Relaxed structures from a DFT study of Ta at the Σ3 (112)[1-10] symmetric tilt grain boundary in fcc Rh

They can include metastable forms and reference structures, such as a clean host or a free molecule. Learned potentials proposed many of the starting structures, and made any amorphous part.

A periodic cell (Rh127Ta), relaxed in r2SCAN with the first 24 atoms held:
128
Lattice="5.3749 6.5829 0 -5.3749 6.5829 0 0 0 25.2378" pbc="T T T"
Rh 0.672 1.58 0.533
Rh -2.016 8.163 0.533
Rh 0.672 8.163 0.533
Rh 3.359 8.163 0.533
Rh -3.359 6.036 1.347
Rh -0.672 6.036 1.347
Rh 2.016 6.036 1.347
Rh 4.703 6.036 1.347
Rh -2.016 3.812 1.971
Rh 0.672 3.812 1.971
Rh -2.016 10.395 1.971
Rh 0.672 10.395 1.971
Rh -4.703 7.104 23.267
Rh -2.016 7.104 23.267
Rh 0.672 7.104 23.267
Rh 3.359 7.104 23.267
Rh -0.672 2.744 23.891
Rh 2.016 2.744 23.891
Rh -0.672 9.327 23.891
Rh 2.016 9.327 23.891
Rh -2.016 4.871 24.705
Rh 0.672 4.871 24.705
Rh 3.359 4.871 24.705
Rh 0.672 11.454 24.705
Rh -0.672 1.648 2.813
Rh -3.361 8.233 2.814
Rh -0.672 8.233 2.811
Rh 2.018 8.233 2.813
Rh -4.706 6.03 3.64
Rh -2.016 6.03 3.64
Rh 0.672 6.03 3.639
Rh 3.362 6.03 3.64
Rh -0.673 3.84 4.334
Rh 2.016 3.841 4.331
Rh -0.673 10.428 4.335
Rh 2.012 10.424 4.331
Rh -2.016 8.243 5.145
Rh 0.671 8.243 5.144
Rh 0.671 1.656 5.15
Rh 3.359 8.239 5.15
Rh -3.348 6.053 5.926
Rh -0.673 6.054 5.948
Rh 2.001 6.053 5.925
Rh 4.701 6.055 5.958
Rh -2.02 3.851 6.66
Rh 0.676 3.851 6.66
Rh -2.011 10.438 6.659
Rh 0.668 10.438 6.659
Rh -0.673 1.658 7.474
Rh -3.36 8.246 7.471
Rh -0.673 8.23 7.464
Rh 2.014 8.246 7.472
Rh -4.72 6.069 8.302
Rh -2.021 6.065 8.27
Rh 0.676 6.065 8.271
Rh 3.376 6.069 8.302
Rh -0.674 3.884 8.962
Rh 2.032 3.899 8.955
Rh -0.673 10.464 8.978
Rh 1.996 10.482 8.955
Rh 0.67 1.676 9.803
Rh -2.02 8.245 9.802
Rh 0.673 8.246 9.802
Rh 3.358 8.259 9.804
Rh -3.38 6.069 10.639
Rh 2.033 6.069 10.64
Rh -0.673 6.087 10.654
Ta 4.701 6.146 10.779
Rh -2.028 3.87 11.245
Rh 0.68 3.871 11.244
Rh -2.025 10.423 11.252
Rh 0.677 10.422 11.253
Rh -0.674 1.81 12.126
Rh -3.378 8.296 12.098
Rh -0.674 8.309 12.086
Rh 2.03 8.295 12.098
Rh -3.368 4.96 13.161
Rh -0.675 4.962 13.157
Rh 2.018 4.96 13.162
Rh -0.675 11.511 13.188
Rh -4.707 7.086 13.942
Rh 3.36 7.085 13.942
Rh -2.016 7.095 13.952
Rh 0.669 7.095 13.952
Rh -0.674 2.733 14.63
Rh 2.014 2.732 14.607
Rh -0.674 9.29 14.629
Rh 2.012 9.315 14.606
Rh -2.02 4.905 15.438
Rh 0.672 4.905 15.438
Rh 3.356 4.9 15.45
Rh 0.671 11.483 15.451
Rh 4.702 7.113 16.249
Rh -3.362 7.113 16.258
Rh -0.674 7.107 16.261
Rh 2.015 7.113 16.258
Rh -2.019 2.72 16.967
Rh 0.672 2.72 16.967
Rh -2.017 9.3 16.969
Rh 0.67 9.301 16.969
Rh -3.359 4.913 17.776
Rh -0.674 4.913 17.772
Rh 2.012 4.913 17.776
Rh -0.674 11.496 17.776
Rh -4.704 7.105 18.57
Rh -2.017 7.106 18.572
Rh 0.672 7.106 18.572
Rh 3.359 7.105 18.57
Rh -0.673 2.728 19.291
Rh 2.014 2.727 19.292
Rh -0.673 9.31 19.293
Rh 2.015 9.31 19.292
Rh -2.016 4.922 20.092
Rh 0.671 4.922 20.092
Rh 3.358 4.923 20.093
Rh 0.671 11.506 20.093
Rh -3.36 7.113 20.902
Rh -0.672 7.114 20.901
Rh 2.015 7.113 20.902
Rh 4.702 7.113 20.901
Rh -2.016 2.719 21.598
Rh 0.671 2.719 21.598
Rh -2.016 9.302 21.598
Rh 0.671 9.302 21.598
Rh -3.359 4.931 22.424
Rh -0.672 4.931 22.424
Rh 2.014 4.93 22.424
Rh -0.672 11.515 22.424

A periodic cell (Rh127Ta), relaxed in r2SCAN with the first 24 atoms held:
128
Lattice="5.3749 6.5829 0 -5.3749 6.5829 0 0 0 25.2378" pbc="T T T"
Rh 0.672 1.58 0.533
Rh -2.016 8.163 0.533
Rh 0.672 8.163 0.533
Rh 3.359 8.163 0.533
Rh -3.359 6.036 1.347
Rh -0.672 6.036 1.347
Rh 2.016 6.036 1.347
Rh 4.703 6.036 1.347
Rh -2.016 3.812 1.971
Rh 0.672 3.812 1.971
Rh -2.016 10.395 1.971
Rh 0.672 10.395 1.971
Rh -4.703 7.104 23.267
Rh -2.016 7.104 23.267
Rh 0.672 7.104 23.267
Rh 3.359 7.104 23.267
Rh -0.672 2.744 23.891
Rh 2.016 2.744 23.891
Rh -0.672 9.327 23.891
Rh 2.016 9.327 23.891
Rh -2.016 4.871 24.705
Rh 0.672 4.871 24.705
Rh 3.359 4.871 24.705
Rh 0.672 11.454 24.705
Rh -0.672 1.641 2.813
Rh -3.359 8.225 2.814
Rh -0.672 8.225 2.814
Rh 2.015 8.224 2.813
Rh -4.706 6.015 3.64
Rh -2.016 6.017 3.638
Rh 0.674 6.015 3.64
Rh 3.359 6.013 3.64
Rh -0.674 3.826 4.332
Rh 2.017 3.825 4.334
Rh -0.676 10.408 4.334
Rh 2.015 10.409 4.332
Rh 0.672 1.634 5.144
Rh 0.67 8.217 5.144
Rh 3.359 8.219 5.147
Rh -2.016 8.223 5.151
Rh -3.362 6.028 5.943
Rh -0.673 6.029 5.943
Rh 2.014 6.023 5.951
Rh 4.7 6.024 5.951
Rh 0.661 3.823 6.641
Rh 0.682 10.407 6.641
Rh -2.016 3.822 6.668
Rh -2.015 10.408 6.68
Rh -0.671 1.628 7.466
Rh -3.36 8.216 7.462
Rh -0.674 8.216 7.462
Rh 2.011 8.21 7.466
Rh -4.704 6.021 8.278
Rh -2.016 5.991 8.257
Rh 0.672 6.021 8.279
Rh 3.359 6.014 8.285
Rh -0.669 3.827 8.976
Rh 2.021 3.836 9.016
Rh -0.682 10.42 9.016
Rh 2.008 10.41 8.976
Rh 0.682 1.644 9.789
Rh -2.017 8.199 9.784
Rh 0.659 8.226 9.79
Rh 3.357 8.208 9.805
Rh -3.358 6.021 10.615
Rh -0.675 6.021 10.615
Rh 2.018 6.042 10.641
Rh 4.7 6.043 10.64
Rh -2.017 3.817 11.291
Rh 0.655 3.809 11.298
Ta -2.017 10.355 11.348
Rh 0.685 10.392 11.299
Rh -0.68 1.684 12.089
Rh -3.386 8.227 12.064
Rh -0.651 8.227 12.063
Rh 2.019 8.267 12.089
Rh -3.369 5.029 13.155
Rh -0.668 5.028 13.155
Rh 2.025 5.043 13.164
Rh -0.686 11.627 13.164
Rh -2.017 7.146 13.976
Rh 3.358 7.149 13.989
Rh -4.698 7.163 14.005
Rh 0.664 7.163 14.005
Rh -0.673 2.797 14.59
Rh 2.02 2.792 14.581
Rh -0.68 9.375 14.581
Rh 2.013 9.38 14.59
Rh -2.017 4.956 15.435
Rh 3.357 4.952 15.441
Rh 0.662 4.959 15.453
Rh 0.679 11.541 15.453
Rh -3.357 7.164 16.281
Rh -0.677 7.164 16.281
Rh 2.013 7.162 16.281
Rh 4.703 7.162 16.281
Rh -2.017 2.766 16.956
Rh 0.673 2.766 16.957
Rh 0.668 9.349 16.957
Rh -2.017 9.352 16.956
Rh -3.36 4.95 17.775
Rh -0.674 4.95 17.775
Rh 2.014 4.95 17.776
Rh -0.673 11.533 17.776
Rh -4.703 7.138 18.585
Rh -2.016 7.141 18.586
Rh 0.671 7.138 18.585
Rh 3.359 7.139 18.581
Rh -0.673 2.757 19.287
Rh 2.014 2.758 19.287
Rh -0.673 9.34 19.288
Rh 2.014 9.34 19.287
Rh -2.016 4.946 20.09
Rh 0.671 4.945 20.095
Rh 3.359 4.946 20.093
Rh 0.672 11.528 20.095
Rh -3.36 7.131 20.909
Rh -0.673 7.132 20.909
Rh 2.015 7.131 20.908
Rh 4.703 7.131 20.908
Rh -2.016 2.736 21.595
Rh 0.671 2.735 21.596
Rh -2.016 9.319 21.596
Rh 0.672 9.318 21.596
Rh -3.359 4.939 22.425
Rh -0.672 4.939 22.424
Rh 2.015 4.939 22.425
Rh -0.672 11.521 22.425

A periodic cell (Rh127Ta), relaxed in r2SCAN with the first 24 atoms held:
128
Lattice="5.3749 6.5829 0 -5.3749 6.5829 0 0 0 25.2378" pbc="T T T"
Rh 0.672 1.58 0.533
Rh -2.016 8.163 0.533
Rh 0.672 8.163 0.533
Rh 3.359 8.163 0.533
Rh -3.359 6.036 1.347
Rh -0.672 6.036 1.347
Rh 2.016 6.036 1.347
Rh 4.703 6.036 1.347
Rh -2.016 3.812 1.971
Rh 0.672 3.812 1.971
Rh -2.016 10.395 1.971
Rh 0.672 10.395 1.971
Rh -4.703 7.104 23.267
Rh -2.016 7.104 23.267
Rh 0.672 7.104 23.267
Rh 3.359 7.104 23.267
Rh -0.672 2.744 23.891
Rh 2.016 2.744 23.891
Rh -0.672 9.327 23.891
Rh 2.016 9.327 23.891
Rh -2.016 4.871 24.705
Rh 0.672 4.871 24.705
Rh 3.359 4.871 24.705
Rh 0.672 11.454 24.705
Rh -0.672 1.646 2.82
Rh -3.359 8.222 2.813
Rh -0.672 8.231 2.818
Rh 2.014 8.222 2.814
Rh -4.702 6.017 3.647
Rh -2.015 6.021 3.641
Rh 0.672 6.021 3.641
Rh 3.358 6.017 3.648
Rh -0.673 3.83 4.342
Rh 2 3.828 4.309
Rh -0.673 10.415 4.34
Rh 2.028 10.412 4.309
Rh -2.014 8.226 5.148
Rh 0.668 8.226 5.148
Rh 0.675 1.641 5.153
Rh 3.355 8.224 5.154
Rh -0.673 6.004 5.938
Rh -3.358 6.037 5.957
Rh 2.01 6.037 5.956
Rh 4.701 6.026 5.955
Rh -2.019 3.828 6.672
Rh 0.674 3.828 6.671
Rh -2.013 10.416 6.674
Rh 0.668 10.417 6.674
Rh -0.673 1.636 7.475
Rh -3.345 8.243 7.462
Rh -0.673 8.225 7.477
Rh 1.998 8.243 7.463
Rh -4.704 6.03 8.293
Rh -2.019 6.025 8.283
Rh 0.675 6.025 8.283
Rh 3.359 6.029 8.292
Rh -0.673 3.837 8.989
Rh 2.012 3.837 8.989
Ta -0.673 10.429 9.01
Rh 2.016 10.421 8.99
Rh 0.67 1.628 9.811
Rh -2.018 8.205 9.803
Rh 0.671 8.204 9.803
Rh 3.358 8.21 9.81
Rh -0.674 6.031 10.637
Rh -3.381 6.017 10.659
Rh 2.033 6.016 10.658
Rh 4.701 6.046 10.662
Rh -2.02 3.816 11.296
Rh 0.674 3.816 11.295
Rh -2.011 10.376 11.31
Rh 0.665 10.375 11.309
Rh -0.674 1.719 12.108
Rh -3.372 8.258 12.09
Rh -0.673 8.257 12.084
Rh 2.025 8.258 12.089
Rh -3.354 5.028 13.166
Rh -0.674 5.016 13.157
Rh 2.006 5.028 13.166
Rh -0.674 11.597 13.166
Rh -4.709 7.135 13.986
Rh -2.017 7.137 13.982
Rh 0.671 7.138 13.981
Rh 3.363 7.135 13.986
Rh -0.673 2.782 14.599
Rh 2.014 2.781 14.592
Rh -0.674 9.359 14.589
Rh 2.014 9.363 14.593
Rh -2.016 4.946 15.442
Rh 0.67 4.947 15.442
Rh 3.357 4.943 15.443
Rh 0.672 11.526 15.443
Rh -3.36 7.153 16.274
Rh -0.673 7.151 16.273
Rh 2.014 7.152 16.274
Rh 4.702 7.151 16.275
Rh -2.017 2.757 16.96
Rh 0.67 2.757 16.959
Rh -2.017 9.338 16.959
Rh 0.67 9.338 16.959
Rh -3.36 4.942 17.774
Rh -0.673 4.943 17.775
Rh 2.014 4.942 17.774
Rh -0.673 11.525 17.774
Rh -4.703 7.132 18.58
Rh -2.017 7.132 18.58
Rh 0.672 7.132 18.58
Rh 3.359 7.132 18.581
Rh -0.673 2.752 19.287
Rh 2.014 2.751 19.288
Rh -0.673 9.334 19.287
Rh 2.014 9.334 19.288
Rh -2.016 4.941 20.093
Rh 0.672 4.941 20.093
Rh 3.359 4.941 20.093
Rh 0.672 11.524 20.093
Rh -3.36 7.128 20.907
Rh -0.672 7.128 20.907
Rh 2.015 7.128 20.907
Rh 4.702 7.127 20.906
Rh -2.016 2.732 21.596
Rh 0.671 2.732 21.596
Rh -2.016 9.315 21.596
Rh 0.671 9.315 21.596
Rh -3.359 4.937 22.424
Rh -0.672 4.937 22.425
Rh 2.016 4.938 22.424
Rh -0.672 11.52 22.424

A periodic cell (Rh127Ta), relaxed in r2SCAN with the first 24 atoms held:
128
Lattice="5.3749 6.5829 0 -5.3749 6.5829 0 0 0 25.2378" pbc="T T T"
Rh 0.672 1.58 0.533
Rh -2.016 8.163 0.533
Rh 0.672 8.163 0.533
Rh 3.359 8.163 0.533
Rh -3.359 6.036 1.347
Rh -0.672 6.036 1.347
Rh 2.016 6.036 1.347
Rh 4.703 6.036 1.347
Rh -2.016 3.812 1.971
Rh 0.672 3.812 1.971
Rh -2.016 10.395 1.971
Rh 0.672 10.395 1.971
Rh -4.703 7.104 23.267
Rh -2.016 7.104 23.267
Rh 0.672 7.104 23.267
Rh 3.359 7.104 23.267
Rh -0.672 2.744 23.891
Rh 2.016 2.744 23.891
Rh -0.672 9.327 23.891
Rh 2.016 9.327 23.891
Rh -2.016 4.871 24.705
Rh 0.672 4.871 24.705
Rh 3.359 4.871 24.705
Rh 0.672 11.454 24.705
Rh -0.672 1.646 2.818
Rh -3.36 8.228 2.811
Rh -0.672 8.228 2.811
Rh 2.016 8.228 2.812
Rh -4.704 6.023 3.643
Rh -2.015 6.024 3.641
Rh 0.671 6.024 3.641
Rh 3.36 6.023 3.643
Rh -0.673 3.838 4.328
Rh 2.016 3.836 4.328
Rh -0.673 10.418 4.33
Rh 2.013 10.419 4.328
Rh 0.672 1.648 5.142
Rh -2.015 8.233 5.141
Rh 0.67 8.234 5.141
Rh 3.358 8.231 5.141
Rh -3.361 6.04 5.949
Rh 2.014 6.04 5.949
Rh -0.673 6.046 5.953
Rh 4.702 6.042 5.958
Rh -2.014 3.842 6.649
Rh 0.671 3.842 6.65
Rh -2.016 10.421 6.662
Rh 0.672 10.421 6.661
Rh -3.374 8.234 7.44
Rh 2.027 8.234 7.44
Rh -0.674 1.648 7.461
Rh -0.673 8.234 7.463
Rh -4.696 6.049 8.286
Rh -2.01 6.05 8.28
Rh 0.667 6.05 8.28
Rh 3.352 6.049 8.287
Rh -0.673 3.835 8.949
Rh 2.009 3.861 8.963
Rh -0.673 10.438 8.969
Rh 2.019 10.444 8.962
Rh 0.673 1.661 9.798
Rh -2.017 8.237 9.802
Rh 0.671 8.237 9.802
Rh 3.355 8.244 9.799
Rh -3.341 6.104 10.649
Rh 1.996 6.103 10.649
Rh 4.702 6.078 10.645
Rh -0.673 6.085 10.652
Rh -2.016 3.855 11.255
Rh 0.669 3.854 11.256
Rh -2.009 10.434 11.253
Rh 0.663 10.434 11.252
Rh -0.674 1.725 12.088
Rh -3.37 8.314 12.092
Ta -0.673 8.319 12.13
Rh 2.022 8.315 12.092
Rh -3.367 4.985 13.154
Rh -0.675 5.004 13.15
Rh 2.017 4.986 13.154
Rh -0.675 11.567 13.161
Rh -4.704 7.118 13.963
Rh -2.041 7.111 13.965
Rh 0.694 7.11 13.965
Rh 3.357 7.118 13.963
Rh -0.674 2.76 14.59
Rh 2.012 2.76 14.602
Rh 2.015 9.343 14.602
Rh -0.674 9.358 14.635
Rh -2.012 4.924 15.443
Rh 0.665 4.923 15.443
Rh 3.354 4.927 15.445
Rh 0.672 11.51 15.445
Rh -3.368 7.138 16.286
Rh -0.673 7.14 16.259
Rh 2.02 7.138 16.286
Rh 4.701 7.134 16.264
Rh -2.015 2.741 16.96
Rh 0.668 2.74 16.961
Rh -2.025 9.318 16.978
Rh 0.678 9.317 16.978
Rh -3.359 4.928 17.776
Rh -0.674 4.932 17.772
Rh 2.012 4.928 17.776
Rh -0.674 11.511 17.775
Rh -4.705 7.121 18.576
Rh -2.015 7.121 18.58
Rh 0.67 7.121 18.58
Rh 3.36 7.121 18.576
Rh -0.673 2.743 19.291
Rh 2.011 2.742 19.296
Rh -0.674 9.324 19.296
Rh 2.017 9.325 19.296
Rh -2.016 4.933 20.093
Rh 0.671 4.933 20.094
Rh 3.358 4.933 20.093
Rh 0.671 11.516 20.093
Rh -3.361 7.12 20.906
Rh -0.673 7.121 20.907
Rh 2.015 7.12 20.906
Rh 4.702 7.121 20.9
Rh -2.015 2.726 21.599
Rh 0.671 2.726 21.599
Rh -2.017 9.31 21.599
Rh 0.672 9.309 21.599
Rh -3.36 4.934 22.425
Rh -0.672 4.935 22.425
Rh 2.016 4.935 22.425
Rh -0.672 11.519 22.424

A periodic cell (Rh127Ta), relaxed in r2SCAN with the first 24 atoms held:
128
Lattice="5.3749 6.5829 0 -5.3749 6.5829 0 0 0 25.2378" pbc="T T T"
Rh 0.672 1.58 0.533
Rh -2.016 8.163 0.533
Rh 0.672 8.163 0.533
Rh 3.359 8.163 0.533
Rh -3.359 6.036 1.347
Rh -0.672 6.036 1.347
Rh 2.016 6.036 1.347
Rh 4.703 6.036 1.347
Rh -2.016 3.812 1.971
Rh 0.672 3.812 1.971
Rh -2.016 10.395 1.971
Rh 0.672 10.395 1.971
Rh -4.703 7.104 23.267
Rh -2.016 7.104 23.267
Rh 0.672 7.104 23.267
Rh 3.359 7.104 23.267
Rh -0.672 2.744 23.891
Rh 2.016 2.744 23.891
Rh -0.672 9.327 23.891
Rh 2.016 9.327 23.891
Rh -2.016 4.871 24.705
Rh 0.672 4.871 24.705
Rh 3.359 4.871 24.705
Rh 0.672 11.454 24.705
Rh -0.673 1.647 2.811
Rh -3.359 8.231 2.812
Rh -0.673 8.232 2.812
Rh 2.016 8.229 2.81
Rh -4.702 6.024 3.643
Rh -2.015 6.03 3.646
Rh 0.671 6.024 3.643
Rh 3.359 6.028 3.648
Rh -0.674 3.841 4.328
Rh 2.015 3.838 4.337
Rh -0.673 10.421 4.337
Rh 2.016 10.423 4.329
Rh 0.661 1.655 5.123
Rh -2.016 8.237 5.147
Rh 0.682 8.238 5.123
Rh 3.359 8.233 5.147
Rh -3.358 6.048 5.951
Rh -0.676 6.048 5.952
Rh 2.009 6.047 5.959
Rh 4.706 6.047 5.959
Rh -2.015 3.821 6.652
Rh 0.669 3.849 6.661
Rh -2.015 10.422 6.67
Rh 0.676 10.431 6.661
Rh -0.671 1.657 7.469
Rh -3.358 8.24 7.475
Rh -0.675 8.24 7.475
Rh 2.013 8.24 7.47
Rh -4.685 6.077 8.279
Rh -2.015 6.058 8.299
Rh 0.655 6.077 8.279
Rh 3.36 6.058 8.294
Rh -0.672 3.867 8.971
Rh 2.015 3.864 8.971
Rh -0.672 10.446 8.972
Rh 2.014 10.45 8.971
Rh 0.675 1.661 9.812
Ta -2.016 8.236 9.839
Rh 0.667 8.245 9.812
Rh 3.358 8.244 9.812
Rh -3.364 6.073 10.654
Rh -0.668 6.072 10.652
Rh 2.008 6.083 10.652
Rh 4.709 6.084 10.653
Rh -2.016 3.847 11.262
Rh 0.685 3.833 11.275
Rh 0.657 10.417 11.274
Rh -2.016 10.47 11.255
Rh -0.674 1.728 12.1
Rh -3.374 8.349 12.116
Rh -0.658 8.349 12.116
Rh 2.016 8.31 12.099
Rh -3.36 4.991 13.155
Rh -0.675 4.991 13.155
Rh 2.011 4.986 13.168
Rh -0.671 11.569 13.168
Rh -4.708 7.111 13.973
Rh -2.016 7.125 13.953
Rh 0.676 7.112 13.973
Rh 3.359 7.115 13.963
Rh -0.673 2.759 14.602
Rh 2.014 2.763 14.626
Rh -0.673 9.345 14.627
Rh 2.014 9.342 14.602
Rh -2.017 4.932 15.439
Rh 0.665 4.926 15.447
Rh 3.358 4.93 15.446
Rh 0.676 11.508 15.447
Rh -3.36 7.138 16.264
Rh -0.674 7.137 16.264
Rh 2.015 7.136 16.265
Rh 4.702 7.136 16.265
Rh -2.016 2.742 16.962
Rh 0.67 2.741 16.966
Rh -2.017 9.324 16.974
Rh 0.672 9.324 16.966
Rh -3.36 4.931 17.774
Rh -0.673 4.932 17.774
Rh 2.014 4.932 17.776
Rh -0.672 11.514 17.776
Rh -4.703 7.122 18.575
Rh -2.016 7.122 18.576
Rh 0.672 7.123 18.575
Rh 3.359 7.122 18.575
Rh -0.674 2.743 19.291
Rh 2.014 2.742 19.292
Rh -0.672 9.325 19.292
Rh 2.016 9.325 19.292
Rh -2.016 4.933 20.092
Rh 0.671 4.934 20.093
Rh 3.359 4.935 20.093
Rh 0.672 11.517 20.093
Rh -3.36 7.122 20.905
Rh -0.672 7.122 20.905
Rh 2.015 7.122 20.904
Rh 4.703 7.122 20.904
Rh -2.015 2.727 21.598
Rh 0.671 2.727 21.598
Rh -2.016 9.311 21.597
Rh 0.672 9.31 21.598
Rh -3.359 4.936 22.424
Rh -0.672 4.936 22.425
Rh 2.016 4.936 22.424
Rh -0.672 11.518 22.424

A slab (Rh127Ta), relaxed in r2SCAN with the first 24 atoms held:
128
Lattice="5.3749 6.5829 0 -5.3749 6.5829 0 0 0 36.99" pbc="T T F"
Rh -4.706 7.118 16.522
Rh -2.018 7.118 16.522
Rh 0.669 7.118 16.522
Rh 3.356 7.118 16.522
Rh -0.675 2.756 17.149
Rh 2.013 2.756 17.149
Rh -0.675 9.339 17.149
Rh 2.013 9.339 17.149
Rh -2.019 4.884 17.958
Rh 0.669 4.884 17.958
Rh 3.357 4.884 17.958
Rh 0.669 11.467 17.958
Rh 0.669 1.593 19.028
Rh -2.018 8.175 19.028
Rh 0.669 8.175 19.028
Rh 3.356 8.175 19.028
Rh -3.362 6.047 19.837
Rh -0.675 6.047 19.837
Rh 2.013 6.048 19.837
Rh 4.7 6.047 19.837
Rh -2.019 3.826 20.464
Rh 0.669 3.826 20.464
Rh -2.018 10.409 20.464
Rh 0.669 10.409 20.464
Rh -3.363 5.002 6.496
Rh -0.676 5.002 6.496
Rh 2.012 5.002 6.496
Rh -0.676 11.585 6.496
Rh -4.708 7.144 7.214
Rh -2.021 7.144 7.214
Rh 0.667 7.144 7.214
Rh 3.354 7.144 7.214
Rh -0.676 2.735 7.859
Rh 2.011 2.735 7.859
Rh -0.676 9.318 7.86
Rh 2.011 9.318 7.859
Rh -2.019 4.94 8.713
Rh 0.668 4.94 8.713
Rh 3.355 4.939 8.712
Rh 0.668 11.522 8.712
Rh -3.364 7.162 9.508
Rh -0.676 7.162 9.508
Rh 2.011 7.162 9.508
Rh 4.699 7.162 9.508
Rh -2.019 2.761 10.219
Rh 0.668 2.761 10.219
Rh -2.019 9.344 10.219
Rh 0.669 9.344 10.219
Rh -3.362 4.942 11.011
Rh -0.675 4.942 11.011
Rh 2.013 4.942 11.011
Rh -0.675 11.525 11.011
Rh -4.706 7.134 11.807
Rh -2.019 7.134 11.807
Rh 0.669 7.134 11.807
Rh 3.356 7.134 11.807
Rh -0.675 2.757 12.542
Rh 2.013 2.757 12.542
Rh -0.675 9.34 12.542
Rh 2.013 9.34 12.542
Rh -2.019 4.953 13.348
Rh 0.668 4.953 13.348
Rh 3.356 4.953 13.348
Rh 0.669 11.536 13.347
Rh -3.362 7.14 14.149
Rh -0.675 7.14 14.148
Rh 2.013 7.14 14.148
Rh 4.7 7.14 14.148
Rh -2.018 2.742 14.848
Rh 0.669 2.742 14.849
Rh -2.019 9.325 14.848
Rh 0.669 9.325 14.848
Rh -3.362 4.951 15.678
Rh -0.675 4.951 15.679
Rh 2.013 4.951 15.678
Rh -0.675 11.533 15.677
Rh -0.675 1.66 21.314
Rh -3.362 8.238 21.307
Rh -0.675 8.246 21.313
Rh 2.011 8.238 21.307
Rh -4.706 6.031 22.143
Rh -2.018 6.035 22.138
Rh 0.669 6.035 22.137
Rh 3.356 6.031 22.143
Rh -0.675 3.848 22.847
Rh 1.997 3.846 22.81
Rh -0.675 10.433 22.844
Rh 2.027 10.429 22.81
Rh 0.673 1.659 23.646
Rh -2.016 8.244 23.64
Rh 0.665 8.244 23.641
Rh 3.351 8.242 23.646
Rh -0.674 6.024 24.438
Rh 4.7 6.039 24.455
Rh -3.36 6.051 24.452
Rh 2.011 6.051 24.452
Rh -2.022 3.844 25.188
Rh 0.672 3.844 25.187
Rh -2.016 10.428 25.182
Rh 0.666 10.428 25.181
Rh -0.675 1.65 25.983
Rh -0.675 8.241 25.981
Rh -3.346 8.257 25.971
Rh 1.996 8.258 25.971
Rh -4.711 6.044 26.785
Rh 3.361 6.044 26.785
Rh -2.021 6.05 26.776
Rh 0.671 6.05 26.776
Rh -0.676 3.867 27.484
Rh 2.018 3.868 27.495
Rh 2.005 10.452 27.495
Ta -0.676 10.434 27.561
Rh 0.667 1.644 28.28
Rh -2.026 8.225 28.284
Rh 0.675 8.225 28.285
Rh 3.356 8.226 28.28
Rh -0.675 6.009 29.12
Rh -3.388 5.996 29.156
Rh 2.037 5.996 29.157
Rh 4.7 6.032 29.15
Rh -2.012 3.842 29.782
Rh 0.66 3.842 29.782
Rh -2.016 10.419 29.815
Rh 0.664 10.419 29.816
Rh -0.675 1.751 30.519
Rh -3.38 8.254 30.503
Rh -0.675 8.27 30.508
Rh 2.03 8.254 30.504
